Relaxed surfaces of ScNb3B8 (P6/mmm)

Miller indices refer to the conventional cell with roughly a = 6.2 Å, c = 3.4 Å. A slab's termination, or an adsorbate's site, needn't be the most stable one. Unless it was free, the lattice is the bulk crystal's, which may come from another functional.

A (20-21) slab (40 B, 15 Nb and 5 Sc atoms), relaxed in r2SCAN:
60
Lattice="6.2055 0 0 3.1027 8.5949 0 0 0 23.9903" pbc="T T F"
B 1.53 1.518 7.503
B 4.675 1.518 7.503
B 6.205 5.874 7.541
B 3.103 5.955 7.543
Sc 3.103 3.378 7.668
B 3.103 0.947 7.872
B 6.205 0.937 7.947
Nb 6.205 3.371 7.905
Nb 4.648 7.713 7.91
Nb 7.763 7.713 7.91
B 4.655 5.276 7.963
B 7.756 5.276 7.963
B 1.559 4.12 9.503
B 4.646 4.12 9.503
B 3.103 8.425 9.558
B 6.205 8.437 9.557
Nb 1.547 1.691 9.899
Nb 4.659 1.691 9.899
Sc 3.103 5.98 9.932
Nb 6.205 5.979 9.909
B 3.103 3.548 10.183
B 6.205 3.561 10.233
B 4.656 7.85 10.236
B 7.755 7.85 10.236
B 3.103 2.439 11.636
B 6.205 2.426 11.637
B 4.658 6.732 11.667
B 7.753 6.732 11.667
Sc 0 0 11.995
Nb 3.103 0 11.995
Nb 1.551 4.297 11.995
Nb 4.654 4.297 11.995
B 1.555 1.863 12.324
B 4.65 1.863 12.324
B 3.103 6.168 12.353
B 6.205 6.156 12.354
B 1.553 0.745 13.754
B 4.652 0.745 13.754
B 3.103 5.033 13.757
B 6.205 5.046 13.807
Nb 3.103 2.616 14.081
Sc 6.205 2.615 14.058
Nb 4.649 6.904 14.091
Nb 7.762 6.904 14.091
B 3.103 0.158 14.434
B 6.205 0.17 14.432
B 4.662 4.475 14.488
B 7.749 4.475 14.488
B 1.553 3.319 16.027
B 4.653 3.319 16.027
B 3.103 7.658 16.043
Nb 1.546 0.881 16.081
Nb 4.66 0.881 16.081
Nb 3.103 5.224 16.086
B 6.205 7.648 16.119
Sc 6.205 5.217 16.323
B 6.205 2.64 16.447
B 3.103 2.721 16.449
B 4.633 7.077 16.487
B 7.778 7.077 16.487

A (11-21) slab (40 B, 15 Nb and 5 Sc atoms), relaxed in r2SCAN with the first 24 atoms held:
60
Lattice="7.0538 0 0 -1.135 6.9619 0 0 0 25.1516" pbc="T T F"
Nb 4.324 0.938 10.869
B 6.489 2.095 10.869
B 5.121 3.258 10.869
Nb 0.23 4.419 10.869
B 2.392 5.579 10.869
B 1.024 6.742 10.869
B 6.489 0.716 12.005
Sc 1.595 1.876 12.008
B 3.753 3.035 12.01
B 2.392 4.193 12.01
Nb 4.554 5.357 12.008
B -0.338 6.52 12.005
B 5.121 0.493 13.147
B 3.753 1.656 13.147
Nb 5.919 2.813 13.147
B 1.03 3.971 13.147
B -0.338 5.134 13.147
Nb 1.824 6.294 13.147
Nb 0.23 0.27 14.285
B 2.392 1.434 14.283
B 1.03 2.591 14.283
Sc 3.189 3.751 14.285
B 5.348 4.911 14.288
B 3.986 6.069 14.288
Sc 4.332 5.095 7.377
B 6.374 0.515 7.571
Nb 1.376 1.618 7.629
B 3.51 2.824 7.558
B 2.223 3.919 7.558
B -0.518 6.374 7.571
B 3.55 1.35 8.439
B 0.761 3.721 8.439
B 4.899 0.221 8.476
B -0.571 4.871 8.476
Nb 5.689 2.541 8.613
Nb 1.593 6.024 8.613
B 2.18 1.177 9.745
B 0.811 2.341 9.745
B 5.123 4.647 9.695
B 3.762 5.804 9.695
Nb 2.971 3.495 9.787
Sc 5.916 6.959 9.801
B 2.369 0.027 15.4
Nb 4.544 1.188 15.366
B -0.354 2.342 15.4
B 5.34 3.516 15.42
Nb 0.441 4.676 15.366
B 2.611 5.836 15.42
Nb 1.8 2.117 16.531
B 3.967 3.301 16.672
B 2.619 4.446 16.672
Sc 4.776 5.617 16.656
B 6.725 0.971 16.755
B -0.124 6.794 16.755
Nb 6.148 3.056 17.513
Nb 2.027 6.559 17.513
B 5.234 0.785 17.639
B 3.953 1.86 17.595
B 1.199 4.201 17.595
B -0.067 5.292 17.639

A (10-11) slab (64 B, 24 Nb and 8 Sc atoms), relaxed in r2SCAN:
96
Lattice="6.2055 0 0 0 12.6695 0 0 0 26.2808" pbc="T T F"
Sc 0 0.085 7.387
Nb 3.103 0.152 7.665
B 0 2.533 8.041
B 3.103 2.467 8.044
B 0 8.82 8.123
B 3.103 8.84 8.126
B 1.543 1.776 8.21
B 4.663 1.776 8.21
B 1.54 8.08 8.416
B 4.666 8.08 8.416
Nb 1.552 10.386 8.919
Nb 4.654 10.386 8.919
Nb 1.543 4.057 8.979
Nb 4.663 4.057 8.979
B 1.548 0.149 9.303
B 4.658 0.149 9.303
B 1.544 6.478 9.259
B 4.662 6.478 9.259
B 0 5.739 9.689
B 3.103 5.723 9.681
B 0 12.057 9.75
B 3.103 12.059 9.829
Sc 0 1.774 10.328
Nb 3.103 1.782 10.329
Nb 0 8.103 10.343
Sc 3.103 8.072 10.313
B 0 4.214 10.768
B 3.103 4.218 10.77
B 0 10.526 10.768
B 3.103 10.511 10.767
B 1.549 3.431 11.23
B 4.656 3.431 11.23
B 1.553 9.751 11.228
B 4.653 9.751 11.228
Nb 1.556 5.828 11.707
Nb 4.65 5.828 11.707
Nb 1.545 12.159 11.688
Nb 4.66 12.159 11.688
B 1.552 1.906 12.207
B 4.654 1.906 12.207
B 1.557 8.236 12.201
B 4.648 8.236 12.201
B 0 1.143 12.673
B 3.103 1.146 12.671
B 0 7.473 12.666
B 3.103 7.482 12.67
Sc 0 3.551 13.148
Nb 0 9.875 13.126
Sc 3.103 9.886 13.133
Nb 3.103 3.562 13.155
B 0 5.955 13.611
B 3.103 5.964 13.614
B 0 12.291 13.61
B 3.103 12.294 13.608
B 1.545 5.201 14.08
B 4.66 5.201 14.08
B 1.551 11.531 14.074
B 4.655 11.531 14.074
Nb 1.557 1.278 14.593
Nb 4.648 1.278 14.593
Nb 1.547 7.609 14.574
Nb 4.659 7.609 14.574
B 1.55 3.686 15.052
B 4.656 3.686 15.052
B 1.553 10.006 15.051
B 4.652 10.006 15.051
B 0 2.926 15.514
B 3.103 2.911 15.513
B 0 9.219 15.51
B 3.103 9.223 15.513
Nb 3.103 5.334 15.937
Sc 0 5.365 15.967
Nb 0 11.655 15.951
Sc 3.103 11.663 15.953
B 0 1.378 16.452
B 3.103 1.38 16.531
B 0 7.714 16.599
B 3.103 7.698 16.592
B 1.555 0.619 16.978
B 4.651 0.619 16.978
B 1.559 6.959 17.021
B 4.647 6.959 17.021
Nb 1.56 9.38 17.302
Nb 4.646 9.38 17.302
Nb 1.551 3.051 17.362
Nb 4.655 3.051 17.362
B 1.563 5.357 17.865
B 4.642 5.357 17.865
B 1.56 11.661 18.071
B 4.645 11.661 18.071
B 0 4.597 18.155
B 3.103 4.617 18.158
B 3.103 10.904 18.24
B 0 10.97 18.237
Nb 0 0.616 18.616
Sc 3.103 0.682 18.893

A (0001) slab (32 B, 12 Nb and 4 Sc atoms), relaxed in r2SCAN with the first 24 atoms held:
48
Lattice="6.2055 0 0 -3.1027 5.3741 0 0 0 26.6382" pbc="T T F"
B 1.548 0.894 10.804
B 4.658 0.894 10.804
B 0 1.787 10.804
B 3.103 1.791 10.804
B 0 3.583 10.804
B 3.103 3.587 10.804
B -1.555 4.481 10.804
B 1.555 4.481 10.804
Sc 0 0 12.481
Nb 3.103 0 12.481
Nb -1.551 2.687 12.481
Nb 1.551 2.687 12.481
B 1.548 0.894 14.158
B 4.658 0.894 14.158
B 0 1.787 14.158
B 3.103 1.791 14.158
B 0 3.583 14.158
B 3.103 3.587 14.158
B -1.555 4.481 14.158
B 1.555 4.481 14.158
Sc 0 0 15.834
Nb 3.103 0 15.834
Nb -1.551 2.687 15.834
Nb 1.551 2.687 15.834
B 1.565 0.904 7.508
B 4.641 0.904 7.508
B 0 1.807 7.508
B 3.103 1.791 7.523
B 0 3.583 7.523
B 3.103 3.567 7.508
B -1.538 4.471 7.508
B 1.538 4.471 7.508
Sc 0 0 9.1
Nb 3.103 0 9.141
Nb -1.551 2.687 9.141
Nb 1.551 2.687 9.141
B 1.543 0.891 17.54
B 4.662 0.891 17.54
B 0 1.782 17.54
B 3.103 1.791 17.503
B 0 3.583 17.503
B 3.103 3.592 17.54
B -1.56 4.483 17.54
B 1.56 4.483 17.54
Nb 3.103 0 19.017
Nb -1.551 2.687 19.017
Nb 1.551 2.687 19.017
Sc 0 0 19.33
